Relaxed crystal structures

Na4ZnGa12P10 (I-43m), relaxed in r2SCAN:
{"group": "I-43m", "cell": {"a": 10.254}, "sites": [["Na", "8c", 0.1844, 0.1844, 0.1844], ["Zn", "2a", 0, 0, 0], ["Ga", "24g", 0.4153, 0.4153, 0.1394], ["P", "12d", 0.25, 0.5, 0], ["P", "8c", 0.3596, 0.3596, 0.3596]]}

K4ZnGa12Sb4P6 (I-43m), relaxed in r2SCAN:
{"group": "I-43m", "cell": {"a": 10.819}, "sites": [["K", "8c", 0.1807, 0.1807, 0.1807], ["Zn", "2a", 0, 0, 0], ["Ga", "24g", 0.417, 0.417, 0.1229], ["P", "12d", 0.25, 0.5, 0], ["Sb", "8c", 0.3574, 0.3574, 0.3574]]}

Rb4ZnGa12Sb4P6 (I-43m), relaxed in r2SCAN:
{"group": "I-43m", "cell": {"a": 10.883}, "sites": [["Rb", "8c", 0.1811, 0.1811, 0.1811], ["Zn", "2a", 0, 0, 0], ["Ga", "24g", 0.4172, 0.4172, 0.1226], ["P", "12d", 0.25, 0.5, 0], ["Sb", "8c", 0.3581, 0.3581, 0.3581]]}

K4HgGa12Sb4P6 (I-43m), relaxed in r2SCAN:
{"group": "I-43m", "cell": {"a": 10.872}, "sites": [["K", "8c", 0.1771, 0.1771, 0.1771], ["Hg", "2a", 0, 0, 0], ["Ga", "24g", 0.4166, 0.4166, 0.1216], ["P", "12d", 0.25, 0.5, 0], ["Sb", "8c", 0.3506, 0.3506, 0.3506]]}

K4Ga13GeSb4P5 (I-4), no spin, relaxed in r2SCAN:
{"group": "I-4", "cell": {"a": 10.828, "c": 10.924}, "sites": [["K", "8g", 0.1813, 0.1885, 0.1784], ["Ga", "2a", 0, 0, 0], ["Ga", "8g", 0.4175, 0.4184, 0.1224], ["Ga", "8g", 0.4208, 0.1222, 0.417], ["Ga", "8g", 0.1238, 0.4153, 0.4178], ["Ge", "2c", 0, 0.5, 0.25], ["P", "2d", 0, 0.5, 0.75], ["P", "8g", 0.2503, 0.5001, -0.0024], ["Sb", "8g", 0.359, 0.3564, 0.357]]}

Ba4ZnGa12Ge4P6 (I-43m), relaxed in r2SCAN:
{"group": "I-43m", "cell": {"a": 10.577}, "sites": [["Ba", "8c", 0.1789, 0.1789, 0.1789], ["Zn", "2a", 0, 0, 0], ["Ga", "24g", 0.415, 0.415, 0.1343], ["P", "12d", 0.25, 0.5, 0], ["Ge", "8c", 0.3594, 0.3594, 0.3594]]}

Ba4ZnGa12Sn4P6 (I-43m), relaxed in r2SCAN:
{"group": "I-43m", "cell": {"a": 10.874}, "sites": [["Ba", "8c", 0.1785, 0.1785, 0.1785], ["Zn", "2a", 0, 0, 0], ["Ga", "24g", 0.4159, 0.4159, 0.1246], ["P", "12d", 0.25, 0.5, 0], ["Sn", "8c", 0.358, 0.358, 0.358]]}
